Relaxed surfaces of Ni3ZnGa3 (Ia-3d)

Miller indices refer to the conventional cell with roughly a = 11.5 Å. A slab's termination, or an adsorbate's site, needn't be the most stable one. Unless it was free, the lattice is the bulk crystal's, which may come from another functional.

A (110) slab with Ga24Ni18 beyond the crystal's formula (48 Ga, 42 Ni and 8 Zn atoms), relaxed in r2SCAN:
98
Lattice="9.8052 0 0 -3.2684 9.2444 0 0 0 26.2474" pbc="T T F"
Ga 6.66 2.336 6.939
Ga 4.78 6.908 6.939
Ga 9.7 0.012 7.017
Ga 3.282 4.607 6.955
Ga 8.158 4.638 6.955
Ga 1.74 9.232 7.017
Ga 1.744 2.371 7.107
Ni 0.817 4.622 7.142
Ga -0.109 6.873 7.107
Ni 4.261 2.352 7.156
Ni 7.178 6.892 7.156
Ni -0.677 2.365 7.268
Ni 5.72 4.622 7.328
Ni 2.311 6.88 7.268
Ga 3.161 1.197 8.96
Ga -1.526 8.048 8.96
Ga 8.071 1.068 9.09
Ni 5.613 1.196 9.144
Ni 7.365 3.376 9.101
Ni 4.074 5.868 9.101
Ni 5.827 8.048 9.144
Ga 3.368 8.177 9.09
Ni 0.702 1.087 9.178
Ga 0.085 3.548 9.167
Ga 4.853 3.512 9.243
Ga 1.55 5.696 9.167
Ga 6.586 5.733 9.243
Ni 0.932 8.158 9.178
Ni 2.451 0 10.963
Ga 3.341 4.556 11.047
Ga 8.099 4.688 11.047
Zn 1.624 2.301 11.121
Zn 6.528 2.306 11.131
Ni -0.834 2.426 11.07
Ni 2.468 6.819 11.07
Zn 0.01 6.943 11.121
Zn 4.912 6.939 11.131
Ga 9.726 0.062 11.208
Ni 4.067 2.185 11.168
Ni -2.433 7.059 11.168
Ga 1.714 9.183 11.208
Ni 0.817 4.622 11.272
Ga 8.242 1.112 13.032
Ga 3.197 8.133 13.032
Ga 3.19 1.045 13.124
Ni 7.446 3.401 13.124
Ni 2.55 3.487 13.063
Ga 4.97 3.562 13.124
Ga 6.469 5.682 13.124
Ni -0.916 5.758 13.063
Ni 3.993 5.843 13.124
Ga -1.556 8.2 13.124
Ni 5.705 1.256 13.185
Ga 0.065 3.414 13.215
Ga 1.569 5.831 13.215
Ni 5.734 7.989 13.185
Ni 7.354 0 14.976
Ga 1.55 2.365 15.04
Ga 0.085 6.879 15.04
Zn 0.006 0.013 15.126
Ni 3.973 2.252 15.079
Zn -1.632 4.633 15.117
Zn 3.266 4.612 15.117
Ni -2.338 6.993 15.079
Zn 1.628 9.232 15.126
Ni 8.874 2.288 15.177
Ga 6.45 2.357 15.2
Ga 4.989 6.887 15.2
Ni 2.565 6.956 15.177
Ni 2.451 0 15.284
Ga 4.962 3.435 17.004
Ga 6.478 5.809 17.004
Ga 8.123 1.049 17.08
Ni 0.844 1.287 17.07
Ni 2.525 3.379 17.103
Ni 7.443 3.486 17.146
Ni 3.997 5.759 17.146
Ni -0.891 5.865 17.103
Ni 0.791 7.958 17.07
Ga 3.317 8.196 17.08
Ga 0.05 3.59 17.158
Ga 1.585 5.654 17.158
Ga 3.343 1.068 17.288
Ga -1.709 8.177 17.288
Ni 5.72 4.622 18.92
Ni 8.984 2.161 18.98
Ni 2.455 7.083 18.98
Ni 7.354 0 19.105
Ga 4.923 0.123 19.14
Ni 4.066 2.491 19.092
Ni 7.374 6.754 19.092
Ga 6.517 9.121 19.14
Ga 1.588 2.407 19.23
Ga 0.046 6.838 19.23
Ga 6.518 2.319 19.293
Ga 8.188 4.498 19.308
Ga 3.251 4.746 19.308
Ga 4.922 6.926 19.293

A (110) slab with Ga16Ni12 beyond the crystal's formula (46 Ga, 42 Ni and 10 Zn atoms), relaxed in r2SCAN:
98
Lattice="9.8052 0 0 -3.2684 9.2444 0 0 0 26.2474" pbc="T T F"
Ga 6.668 2.329 6.934
Ga 3.292 4.611 6.947
Ga 8.163 4.619 6.938
Ga 4.813 6.932 6.954
Ga 1.749 9.235 7.02
Zn 9.689 0.002 7.059
Ga 1.725 2.357 7.11
Ni 0.833 4.626 7.142
Ga -0.099 6.866 7.115
Ni 4.26 2.357 7.157
Ni 7.207 6.817 7.195
Ni -0.679 2.418 7.297
Ni 5.719 4.61 7.327
Ni 2.322 6.88 7.269
Ga -1.529 8.048 8.949
Ga 3.166 1.199 8.961
Ga 8.079 1.065 9.062
Ni 5.616 1.196 9.145
Ni 7.363 3.376 9.114
Ni 4.074 5.864 9.099
Ni 5.832 8.027 9.135
Ga 3.371 8.176 9.099
Ni 0.706 1.099 9.164
Ga 4.852 3.508 9.245
Ga 0.093 3.568 9.181
Ga 1.557 5.702 9.17
Ni 0.934 8.158 9.177
Ga 6.578 5.709 9.266
Ga 3.342 4.556 11.045
Ni -0.822 9.243 10.952
Zn 1.623 2.3 11.121
Zn 6.529 2.297 11.132
Ni -0.834 2.42 11.061
Ga 8.101 4.685 11.058
Ni 2.466 6.82 11.078
Zn 0.008 6.944 11.121
Zn 4.91 6.943 11.129
Ga 9.724 0.06 11.194
Ni 4.066 2.182 11.17
Ni -2.434 7.06 11.168
Ga 1.713 9.182 11.209
Ni 0.82 4.625 11.276
Ga 8.246 1.109 13.026
Ga 3.194 8.131 13.037
Ga 3.188 1.042 13.124
Ni 7.444 3.398 13.126
Ni 2.552 3.487 13.061
Ga 4.971 3.563 13.124
Ga 6.47 5.683 13.124
Ni -0.915 5.76 13.068
Ni 3.99 5.84 13.121
Ga -1.555 8.2 13.124
Ni 5.705 1.258 13.187
Ga 0.065 3.411 13.21
Ga 1.565 5.833 13.221
Ni 5.736 7.991 13.179
Ni 7.356 0.004 14.971
Ga 1.549 2.365 15.038
Zn 0.008 0.011 15.126
Ni 3.97 2.25 15.077
Zn -1.627 4.632 15.118
Zn 3.258 4.61 15.115
Ga 0.084 6.877 15.053
Ni -2.338 6.992 15.079
Zn 1.627 9.23 15.126
Ni 8.876 2.287 15.17
Ga 6.45 2.359 15.202
Ga 4.985 6.888 15.189
Ni 2.56 6.953 15.186
Ni -0.817 9.239 15.295
Ga 4.958 3.432 17.003
Ga 6.458 5.794 16.982
Ga 8.126 1.058 17.077
Ni 0.843 1.289 17.071
Ni 2.524 3.383 17.102
Ni 7.439 3.485 17.148
Ga 0.048 3.592 17.149
Ni 3.997 5.756 17.134
Ni -0.913 5.863 17.112
Ni 0.8 7.965 17.083
Ga 3.333 8.21 17.066
Ga 1.58 5.66 17.185
Ga 3.343 1.074 17.287
Ga -1.708 8.174 17.299
Ni 5.708 4.617 18.921
Ni 8.98 2.171 18.978
Ni 2.506 7.1 18.951
Ni 7.352 0.016 19.105
Ga 4.916 0.101 19.138
Ni 4.07 2.491 19.09
Ni 7.293 6.756 19.053
Ga 6.506 9.128 19.133
Ga 1.587 2.416 19.227
Zn 0.04 6.825 19.189
Ga 6.518 2.329 19.3
Ga 8.2 4.537 19.293
Ga 3.242 4.752 19.313
Ga 4.902 6.925 19.309

A (110) slab with Ga4Zn10 beyond the crystal's formula (40 Ga, 36 Ni and 22 Zn atoms), relaxed in r2SCAN:
98
Lattice="9.8052 0 0 -3.2684 9.2444 0 0 0 26.2474" pbc="T T F"
Zn 0.866 4.577 6.732
Zn 4.362 2.325 6.849
Ga 6.89 2.099 6.859
Zn 5.78 4.652 6.858
Ga 4.704 7.098 6.948
Zn 9.693 0.017 7.036
Ga 1.745 2.134 6.981
Zn 1.894 9.13 7.009
Zn 3.291 4.606 7.075
Zn -1.567 4.682 7.063
Ga -0.142 6.984 7.051
Ni 7.125 6.853 7.181
Ni -0.587 2.423 7.284
Ni 2.267 6.789 7.295
Ga 3.192 1.197 9.005
Ga -1.552 8.031 8.963
Ga 8.108 1.058 9.111
Ni 5.606 1.256 9.081
Ni 7.351 3.348 9.052
Ni 4.077 5.869 9.105
Ni 5.81 8.024 9.128
Ga 3.341 8.183 9.122
Ni 0.743 1.109 9.159
Ga 0.085 3.548 9.198
Ga 1.541 5.698 9.208
Ga 6.561 5.702 9.239
Ni 0.92 8.152 9.154
Ga 4.913 3.562 9.272
Ga 8.085 4.672 11.031
Ni -0.831 9.232 10.971
Zn 1.625 2.293 11.139
Zn 6.533 2.29 11.117
Ni -0.835 2.408 11.093
Ga 3.339 4.563 11.051
Ni 2.468 6.835 11.102
Zn 0.006 6.948 11.117
Zn 4.913 6.936 11.136
Ga 9.731 0.048 11.192
Ni 4.064 2.194 11.187
Ni -2.437 7.044 11.175
Ga 1.702 9.194 11.186
Ni 0.812 4.618 11.268
Ga 8.248 1.099 13.032
Ni -0.919 5.747 13.05
Ga 3.192 8.142 13.032
Ga 3.186 1.039 13.124
Ni 7.452 3.396 13.114
Ni 2.553 3.493 13.07
Ga 4.973 3.566 13.124
Ga 6.465 5.677 13.124
Ni 3.986 5.846 13.134
Ga -1.565 8.187 13.124
Ni 5.711 1.26 13.177
Ga 0.076 3.412 13.215
Ga 1.555 5.832 13.215
Ni 5.725 7.983 13.198
Ni 4.083 9.238 14.98
Zn 0.011 0.01 15.13
Ni 3.983 2.252 15.061
Ni 8.89 2.294 15.146
Ga 1.564 2.359 15.061
Zn -1.635 4.633 15.111
Zn 3.25 4.611 15.13
Ga 0.07 6.879 15.055
Ni -2.351 6.984 15.073
Zn 1.62 9.23 15.109
Ga 6.458 2.358 15.196
Ni 2.549 6.949 15.154
Ga 4.978 6.869 15.217
Ni -0.825 9.227 15.276
Ga 8.127 1.041 17.039
Ga 4.989 3.509 16.976
Ga 6.457 5.775 17.008
Ga 3.317 8.196 17.05
Ni 0.843 1.274 17.093
Ni 7.442 3.489 17.142
Ga 0.064 3.566 17.125
Ga 1.563 5.686 17.137
Ni -0.908 5.841 17.12
Ni 0.798 8.004 17.088
Ga 3.333 1.097 17.242
Ni 2.584 3.393 17.166
Ni 3.974 5.736 17.195
Ga -1.716 8.147 17.284
Ni 8.913 2.089 18.952
Ni 2.48 7.187 18.964
Ni 7.355 6.691 19.066
Zn 6.514 2.327 19.173
Zn 1.44 2.518 19.239
Zn 0.054 6.833 19.212
Zn 4.936 7.017 19.184
Ga -3.174 9.127 19.196
Ga 4.699 0.046 19.266
Ga -1.413 4.49 19.3
Zn 4.006 2.576 19.399
Zn 5.727 4.689 19.389
Ga 2.951 4.884 19.389
Zn 7.295 0.031 19.516

A (110) slab with Ga8Ni6 beyond the crystal's formula (44 Ga, 42 Ni and 12 Zn atoms), relaxed in r2SCAN:
98
Lattice="9.8052 0 0 -3.2684 9.2444 0 0 0 26.2474" pbc="T T F"
Ga 3.285 4.629 6.929
Ga 8.154 4.616 6.929
Ga 6.635 2.306 6.952
Ga 4.805 6.938 6.952
Zn 9.681 0.001 7.063
Ga 1.712 2.363 7.117
Ni 0.817 4.622 7.141
Ga -0.078 6.881 7.117
Zn 1.758 9.243 7.063
Ni 4.231 2.429 7.195
Ni 7.209 6.815 7.195
Ni -0.691 2.418 7.298
Ni 5.72 4.622 7.324
Ni 2.325 6.826 7.298
Ga 3.168 1.199 8.949
Ga -1.534 8.046 8.949
Ga 8.075 1.066 9.074
Ni 5.61 1.218 9.137
Ni 7.363 3.381 9.111
Ni 4.077 5.864 9.111
Ni 5.83 8.027 9.137
Ga 3.364 8.179 9.074
Ni 0.703 1.098 9.164
Ga 0.085 3.562 9.185
Ga 1.55 5.682 9.185
Ni 0.931 8.147 9.164
Ga 4.859 3.531 9.266
Ga 6.581 5.714 9.266
Ni 2.451 0 10.94
Zn 1.622 2.297 11.125
Zn 6.529 2.297 11.13
Ni -0.834 2.419 11.069
Ga 3.339 4.559 11.057
Ga 8.101 4.686 11.057
Ni 2.468 6.825 11.069
Zn 0.012 6.947 11.125
Zn 4.911 6.948 11.13
Ga 9.723 0.06 11.197
Ni 4.066 2.181 11.17
Ni -2.431 7.063 11.17
Ga 1.716 9.185 11.197
Ni 0.817 4.622 11.28
Ga 8.247 1.111 13.03
Ga 3.192 8.134 13.03
Ga 3.187 1.041 13.124
Ni 7.447 3.401 13.124
Ni 2.551 3.485 13.066
Ga 4.97 3.562 13.124
Ga 6.47 5.683 13.124
Ni -0.917 5.759 13.066
Ni 3.992 5.844 13.124
Ga -1.553 8.203 13.124
Ni 5.704 1.256 13.181
Ga 0.067 3.41 13.217
Ga 1.567 5.834 13.217
Ni 5.736 7.989 13.181
Ni 7.354 0 14.968
Ga 1.551 2.368 15.05
Ga 0.084 6.876 15.05
Zn 0.009 0.016 15.123
Ni 3.97 2.249 15.078
Zn -1.624 4.635 15.117
Zn 3.258 4.61 15.117
Ni -2.336 6.995 15.078
Zn 1.625 9.228 15.123
Ni 8.881 2.291 15.178
Ga 6.454 2.356 15.191
Ga 4.986 6.888 15.191
Ni 2.559 6.954 15.178
Ni 2.451 0 15.307
Ga 4.977 3.447 16.982
Ga 6.462 5.798 16.982
Ga 8.109 1.044 17.063
Ni 0.834 1.282 17.083
Ni 2.547 3.384 17.11
Ni 7.438 3.487 17.136
Ni 4.001 5.757 17.136
Ni -0.912 5.861 17.11
Ni 0.801 7.962 17.083
Ga 3.33 8.2 17.063
Ga 0.053 3.587 17.174
Ga 1.581 5.658 17.174
Ga 3.342 1.076 17.298
Ga -1.708 8.169 17.298
Ni 8.929 2.156 18.949
Ni 5.72 4.622 18.924
Ni 2.51 7.088 18.949
Ni 7.354 0 19.106
Ga 4.926 0.091 19.131
Ni 4.149 2.487 19.053
Ni 7.291 6.757 19.053
Ga 6.514 9.154 19.131
Zn 1.592 2.428 19.184
Zn 0.042 6.817 19.184
Ga 6.537 2.329 19.319
Ga -1.597 4.531 19.296
Ga 3.231 4.713 19.296
Ga 4.902 6.915 19.319

A (110) slab with Ga2 beyond the crystal's formula (32 Ga, 30 Ni and 10 Zn atoms), relaxed in r2SCAN:
72
Lattice="9.8052 0 0 -3.2684 9.2444 0 0 0 25.9889" pbc="T T F"
Zn 7.194 3.433 8.229
Ga -0.072 3.45 8.815
Ga 3.23 1.02 8.875
Ga 8.149 1.103 8.932
Ga 4.73 3.623 8.925
Ga 1.648 5.654 8.866
Ga 6.41 5.758 8.927
Ga -1.573 8.137 8.872
Ni 5.672 1.254 8.97
Ni 0.908 7.948 9.032
Ni 5.803 8.126 9.032
Ga 3.308 8.162 8.999
Ni 0.762 1.174 9.056
Ni 2.342 3.281 9.1
Ni -0.865 5.814 9.072
Ga 4.767 6.932 10.845
Ga 6.611 2.235 10.906
Ni 0.777 4.578 10.92
Ni 4.168 2.341 10.975
Zn 3.233 4.611 10.959
Zn 8.128 4.568 10.966
Ni 7.218 6.847 10.973
Ga -0.106 6.945 11.045
Zn 1.623 9.239 10.959
Zn 6.54 9.216 11.015
Ga 1.695 2.206 11.092
Ni -0.72 2.315 11.102
Ni 2.314 6.868 11.071
Ni 5.68 4.591 11.151
Ga 3.174 1.164 12.903
Ni 7.328 3.33 12.925
Ni 4.064 5.862 12.937
Ga -1.575 7.992 12.897
Ga 8.075 1.02 12.994
Ni 5.591 1.182 13.005
Ga 0.05 3.537 12.994
Ga 1.54 5.644 12.994
Ni 5.788 7.976 12.983
Ga 3.32 8.162 12.994
Ni 0.697 1.085 13.064
Ga 4.791 3.49 13.092
Ga 6.576 5.691 13.085
Ni 0.904 8.097 13.052
Ni -0.833 9.196 14.838
Ni -0.845 2.404 14.887
Ga 3.315 4.526 14.944
Ga 8.052 4.644 14.897
Ni 2.435 6.782 14.918
Ni 4.049 2.154 15.016
Zn 1.598 2.252 15.023
Zn 6.509 2.305 14.974
Zn 0.002 6.897 15.03
Zn 4.901 6.921 15.03
Ni -2.451 7.021 15.014
Ga 9.708 0.044 15.083
Ni 0.789 4.57 15.069
Ga 1.679 9.117 15.144
Ni 2.501 3.434 16.917
Ni 7.39 3.421 16.932
Ni -0.956 5.613 16.889
Ni 5.726 1.247 16.957
Ni 3.922 5.817 16.957
Ni 5.829 8.077 17.018
Ga 3.324 8.151 16.989
Ga 3.292 1.029 17.062
Ga 8.128 1.117 17.057
Ga 4.927 3.541 17.117
Ga 1.513 5.75 17.123
Ga 6.422 5.696 17.114
Ga -1.429 7.979 17.064
Ga 0.009 3.394 17.174
Zn 0.838 0.994 17.76

A (110) slab (42 Ga, 42 Ni and 14 Zn atoms), relaxed in r2SCAN:
98
Lattice="9.8052 0 0 -3.2684 9.2444 0 0 0 26.2474" pbc="T T F"
Ga 6.656 2.356 6.945
Ga 3.297 4.634 6.913
Ga 4.793 6.939 6.944
Zn -1.633 4.629 6.969
Zn 5.02 0.001 7.066
Ga 1.72 2.349 7.115
Ga -0.106 6.831 7.104
Zn 6.421 9.24 7.062
Ni 4.235 2.43 7.198
Ni 0.866 4.611 7.154
Ni 7.19 6.846 7.204
Ni -0.677 2.383 7.309
Ni 5.695 4.624 7.33
Ni 2.316 6.829 7.297
Ga 3.171 1.2 8.955
Ga -1.53 8.046 8.953
Ga 8.074 1.062 9.079
Ni 5.612 1.223 9.127
Ni 7.367 3.383 9.105
Ni 4.071 5.863 9.115
Ni 5.826 8.03 9.143
Ga 3.361 8.178 9.074
Ni 0.709 1.086 9.174
Ga 0.083 3.563 9.171
Ga 1.55 5.686 9.191
Ga 6.589 5.715 9.249
Ni 0.926 8.14 9.157
Ga 4.855 3.531 9.273
Ni -0.813 9.242 10.946
Zn 1.623 2.296 11.125
Zn 6.531 2.297 11.125
Ni -0.83 2.421 11.062
Ga 3.338 4.56 11.062
Ga 8.099 4.685 11.054
Ni 2.466 6.827 11.075
Zn 0.013 6.946 11.126
Zn 4.91 6.944 11.131
Ga 9.722 0.057 11.204
Ni 4.066 2.18 11.174
Ni -2.432 7.061 11.163
Ga 1.718 9.185 11.189
Ni 0.816 4.618 11.277
Ga 8.245 1.11 13.029
Ga 3.191 8.135 13.03
Ga 3.185 1.038 13.124
Ni 7.448 3.401 13.119
Ni 2.552 3.485 13.07
Ga 4.971 3.563 13.124
Ga 6.47 5.683 13.124
Ni -0.918 5.756 13.064
Ni 3.992 5.845 13.128
Ga -1.557 8.198 13.124
Ni 5.703 1.257 13.177
Ga 0.069 3.409 13.218
Ga 1.567 5.832 13.219
Ni 5.733 7.986 13.183
Ga 0.082 6.874 15.044
Ni 4.082 9.242 14.97
Zn 0.008 0.017 15.121
Ni 3.969 2.25 15.073
Ga 1.551 2.371 15.058
Zn -1.627 4.633 15.117
Zn 3.257 4.612 15.122
Ni -2.338 6.994 15.084
Zn 1.624 9.228 15.123
Ni 8.882 2.29 15.172
Ga 6.455 2.356 15.186
Ga 4.986 6.887 15.194
Ni 2.559 6.958 15.185
Ni 2.448 0.003 15.301
Ga 4.979 3.444 16.974
Ga 6.46 5.806 16.999
Ga 8.113 1.046 17.057
Ni 0.829 1.275 17.091
Ni 2.551 3.388 17.12
Ni 7.44 3.482 17.132
Ni 4.002 5.762 17.143
Ni -0.908 5.858 17.104
Ni 0.788 7.964 17.074
Ga 3.331 8.2 17.077
Ga 0.053 3.584 17.173
Ga 1.578 5.655 17.168
Ga 3.343 1.078 17.292
Ga -1.709 8.173 17.295
Ni 5.73 4.599 18.918
Ni 2.473 7.089 18.938
Ni 8.935 2.149 18.951
Ni 4.148 2.492 19.05
Ni 7.326 6.75 19.043
Ni 7.327 0.043 19.094
Ga 4.91 0.093 19.133
Ga 6.475 9.111 19.143
Zn 1.596 2.422 19.182
Zn 0.034 6.823 19.186
Ga 6.538 2.342 19.335
Ga -1.592 4.521 19.303
Ga 3.271 4.749 19.302
Zn 4.909 6.937 19.278

A (110) slab with Ga10Zn4 beyond the crystal's formula (46 Ga, 36 Ni and 16 Zn atoms), relaxed in r2SCAN:
98
Lattice="9.8052 0 0 -3.2684 9.2444 0 0 0 26.2474" pbc="T T F"
Ga 4.352 2.361 6.69
Ga 0.817 4.622 6.731
Ga 7.087 6.883 6.69
Ga 6.867 2.271 6.922
Zn 3.318 4.643 6.942
Zn 8.121 4.601 6.942
Ga 4.572 6.974 6.922
Zn 9.591 0.088 6.979
Ga 1.758 2.074 6.961
Ga -0.124 7.171 6.961
Zn 1.848 9.156 6.979
Ni -0.552 2.471 7.252
Ni 5.72 4.622 7.33
Ni 2.187 6.774 7.252
Ga 3.198 1.223 9.035
Ni 5.622 1.235 9.046
Ga -1.564 8.021 9.035
Ni 5.818 8.009 9.046
Ni 0.743 1.097 9.129
Ga 8.109 1.066 9.083
Ni 7.376 3.378 9.084
Ni 4.063 5.866 9.084
Ni 0.891 8.147 9.129
Ga 3.33 8.178 9.083
Ga 0.101 3.558 9.212
Ga 1.534 5.686 9.212
Ga 4.87 3.522 9.262
Ga 6.569 5.723 9.262
Ni 2.451 0 10.996
Ga 3.336 4.562 11.048
Ga 8.104 4.682 11.048
Zn 1.625 2.298 11.131
Zn 6.531 2.289 11.111
Ni -0.836 2.403 11.079
Ni 2.47 6.841 11.079
Zn 0.009 6.947 11.131
Zn 4.909 6.956 11.111
Ga 9.734 0.046 11.172
Ni 4.078 2.197 11.196
Ni -2.444 7.047 11.196
Ga 1.705 9.199 11.172
Ni 0.817 4.622 11.296
Ga 8.252 1.103 13.019
Ga 3.187 8.142 13.019
Ga 3.194 1.051 13.124
Ni 7.452 3.398 13.124
Ni 2.549 3.501 13.069
Ga 4.975 3.569 13.124
Ni -0.915 5.743 13.069
Ga 6.464 5.675 13.124
Ni 3.988 5.847 13.124
Ga -1.56 8.194 13.124
Ni 5.72 1.26 13.178
Ga 0.077 3.408 13.228
Ga 1.557 5.837 13.228
Ni 5.72 7.985 13.178
Ni 7.354 0 14.952
Zn 0.01 0.013 15.117
Ni 3.981 2.266 15.051
Ga 1.567 2.363 15.076
Zn -1.615 4.635 15.136
Zn 3.249 4.609 15.136
Ga 0.067 6.882 15.076
Ni -2.347 6.978 15.051
Zn 1.625 9.232 15.117
Ni 8.895 2.298 15.168
Ga 6.458 2.354 15.199
Ni 2.544 6.947 15.168
Ga 4.982 6.89 15.199
Ni 2.451 0 15.251
Ga 8.118 1.03 17.035
Ga 4.965 3.455 16.985
Ga 6.474 5.79 16.985
Ga 3.321 8.214 17.035
Ni 0.847 1.245 17.119
Ni 0.787 8 17.119
Ga 3.356 1.112 17.212
Ni 2.559 3.401 17.202
Ni 7.445 3.475 17.163
Ga 0.063 3.555 17.164
Ga 1.571 5.69 17.164
Ni -0.925 5.844 17.202
Ni 3.995 5.769 17.163
Ga -1.722 8.133 17.212
Ni 5.72 4.622 18.917
Ni 8.926 2.008 18.996
Ni 2.514 7.236 18.996
Ga 4.638 0.037 19.286
Zn 6.54 2.365 19.305
Zn 1.48 2.484 19.268
Ga -1.486 4.324 19.325
Ga 3.12 4.92 19.325
Zn 0.154 6.761 19.268
Zn 4.899 6.88 19.305
Ga -3.003 9.207 19.286
Ga 7.354 0 19.516
Ga 4.044 2.58 19.557
Ga 7.396 6.665 19.557

A (110) slab with Ga2Ni6Zn6 beyond the crystal's formula (38 Ga, 42 Ni and 18 Zn atoms), relaxed in r2SCAN:
98
Lattice="9.8052 0 0 -3.2684 9.2444 0 0 0 26.2474" pbc="T T F"
Ga 6.699 2.35 6.925
Ga 4.761 6.881 6.936
Zn 3.255 4.57 6.975
Zn 8.152 4.648 6.966
Zn 5.032 0.001 7.061
Zn 9.686 0.015 7.066
Ga -0.116 6.85 7.091
Zn 1.775 2.395 7.162
Ni 4.325 2.396 7.225
Ni 0.799 4.631 7.176
Ni 7.174 6.863 7.205
Ni -0.695 2.398 7.316
Ni 5.718 4.624 7.335
Ni 2.304 6.855 7.303
Ga 3.175 1.199 8.946
Ga -1.531 8.045 8.958
Ga 8.074 1.065 9.091
Ni 5.627 1.211 9.138
Ni 7.361 3.39 9.112
Ni 4.058 5.854 9.099
Ni 5.821 8.028 9.131
Ga 3.362 8.174 9.084
Ni 0.712 1.089 9.162
Ga 0.088 3.555 9.17
Ga 1.548 5.691 9.181
Ni 0.921 8.151 9.168
Ga 4.85 3.53 9.264
Ga 6.59 5.721 9.252
Ni 2.451 0.002 10.948
Zn 1.621 2.296 11.12
Zn 6.529 2.3 11.129
Ni -0.829 2.42 11.063
Ga 3.337 4.561 11.059
Ga 8.098 4.685 11.057
Ni 2.461 6.823 11.077
Zn 0.012 6.949 11.13
Zn 4.908 6.938 11.12
Ga 9.718 0.056 11.194
Ni 4.065 2.181 11.168
Ni -2.432 7.063 11.169
Ga 1.72 9.188 11.196
Ni 0.815 4.621 11.272
Ga 8.244 1.107 13.026
Ga 3.193 8.136 13.03
Ga 3.188 1.042 13.124
Ni 7.448 3.401 13.123
Ni 2.553 3.486 13.064
Ga 4.969 3.561 13.124
Ga 6.469 5.682 13.124
Ni -0.921 5.753 13.071
Ni 3.993 5.845 13.124
Ga -1.555 8.201 13.124
Ni 5.704 1.258 13.183
Ga 0.07 3.411 13.218
Ga 1.564 5.83 13.221
Ni 5.731 7.983 13.176
Ni 4.085 9.242 14.975
Zn 0.011 0.017 15.118
Ni 3.969 2.248 15.08
Ga 1.552 2.373 15.052
Zn -1.631 4.629 15.128
Zn 3.261 4.611 15.118
Ga 0.082 6.87 15.054
Ni -2.335 6.995 15.079
Zn 1.624 9.226 15.127
Ni 8.881 2.284 15.17
Ga 6.457 2.355 15.188
Ga 4.986 6.886 15.19
Ni 2.558 6.959 15.184
Ni 2.453 0 15.299
Ga 4.98 3.438 16.983
Ga 6.466 5.809 16.996
Ga 8.118 1.045 17.067
Ni 0.841 1.274 17.079
Ni 2.535 3.397 17.11
Ni 7.435 3.466 17.148
Ni 4.011 5.759 17.135
Ni -0.908 5.853 17.117
Ni 0.789 7.968 17.085
Ga 3.322 8.202 17.078
Ga 0.049 3.584 17.164
Ga 1.581 5.656 17.157
Ga 3.34 1.082 17.302
Ga -1.71 8.172 17.29
Ni 8.963 2.146 18.945
Ni 5.722 4.621 18.913
Ni 2.492 7.078 18.931
Ni 4.086 2.565 19.023
Ni 7.347 6.74 19.043
Zn 4.934 0.161 19.085
Ni 4.099 9.23 19.072
Zn 1.592 2.433 19.187
Zn 0.054 6.826 19.181
Ga 6.497 9.107 19.156
Zn 6.492 2.281 19.272
Ga 8.169 4.472 19.312
Ga 3.251 4.788 19.322
Zn 4.933 6.924 19.281

A (110) slab with Ga14 beyond the crystal's formula (50 Ga, 36 Ni and 12 Zn atoms), relaxed in r2SCAN:
98
Lattice="9.8052 0 0 -3.2684 9.2444 0 0 0 26.1676" pbc="T T F"
Ga 5.623 1.156 6.543
Ga -0.769 5.918 6.527
Ga 2.318 3.318 6.564
Ga 4.933 3.635 6.948
Ga -0.307 3.467 6.966
Ga 1.839 5.777 7.019
Ga 6.311 5.762 6.982
Ga 3.376 7.93 6.992
Ga -1.69 8.256 7.035
Ga 8.184 1.076 7.115
Ni 0.8 1.361 7.112
Ni 0.878 7.977 7.077
Ni 5.755 8.106 7.148
Ga 3.171 0.94 7.316
Ga 6.646 2.268 8.958
Ni 4.24 2.356 9.031
Ni 0.804 4.617 8.986
Zn -1.644 4.671 9.034
Ni 7.216 6.884 9.024
Ga 4.782 6.971 9.011
Zn 0.038 0.034 9.094
Zn 3.256 4.582 9.076
Ga -0.114 6.966 9.131
Zn 1.712 9.228 9.056
Ga 1.731 2.335 9.211
Ni -0.703 2.394 9.154
Ni 5.714 4.589 9.207
Ni 2.304 6.857 9.177
Ga 3.211 1.2 10.979
Ni 7.357 3.357 11.023
Ni 4.079 5.885 11.036
Ga -1.559 8.037 10.971
Ga 8.103 1.057 11.08
Ni 5.634 1.216 11.085
Ga 0.056 3.581 11.108
Ga 1.546 5.678 11.108
Ni 5.824 8.029 11.09
Ni 0.923 8.132 11.15
Ga 3.343 8.19 11.085
Ni 0.716 1.123 11.158
Ga 4.842 3.52 11.184
Ga 6.606 5.724 11.154
Ni -0.813 9.243 12.937
Ni -0.82 2.422 13.036
Ga 3.337 4.568 12.992
Ga 8.086 4.676 12.994
Ni 2.453 6.828 13.043
Ni 4.089 2.201 13.131
Zn 1.634 2.311 13.084
Zn 6.537 2.311 13.084
Zn 0 6.933 13.084
Zn 4.903 6.933 13.084
Ni -2.453 7.038 13.125
Ga 9.736 0.054 13.176
Ni 0.813 4.624 13.23
Ga 1.719 9.191 13.173
Ga 8.232 1.102 14.984
Ni 2.553 3.499 15.01
Ni -0.923 5.734 15.018
Ga 3.199 8.143 15.014
Ga 3.212 1.042 15.06
Ni 5.716 1.266 15.144
Ni 7.44 3.406 15.083
Ga 4.971 3.565 15.087
Ga 6.462 5.677 15.083
Ni 3.981 5.838 15.078
Ni 5.726 7.982 15.131
Ga -1.546 8.188 15.059
Ga 0.057 3.422 15.189
Ga 1.559 5.829 15.196
Ni 7.36 0.033 16.961
Ni 3.971 2.228 17.014
Ga 1.537 2.288 16.956
Ga 0.114 6.9 17.037
Ni -2.304 7.009 16.99
Zn 0.013 0.04 17.091
Ni 8.834 2.266 17.137
Zn 3.23 4.588 17.073
Zn 8.093 4.639 17.111
Ni 2.59 6.983 17.144
Zn 1.644 9.196 17.134
Ni 2.465 0.005 17.182
Ga 6.428 2.354 17.21
Ga 5.023 6.895 17.157
Ga 0.097 3.682 18.852
Ni 4.05 5.76 19.02
Ni 2.468 3.261 19.055
Ga 4.889 3.546 19.053
Ga 1.69 5.61 19.133
Ni -0.878 5.889 19.09
Ga -1.839 8.09 19.148
Ga 8.141 0.988 19.219
Ga 3.576 1.155 19.202
Ga 6.429 5.937 19.176
Ga 3.495 8.104 19.186
Ga 0.95 1.305 19.604
Ga 7.451 3.466 19.625
Ga 0.769 7.948 19.641
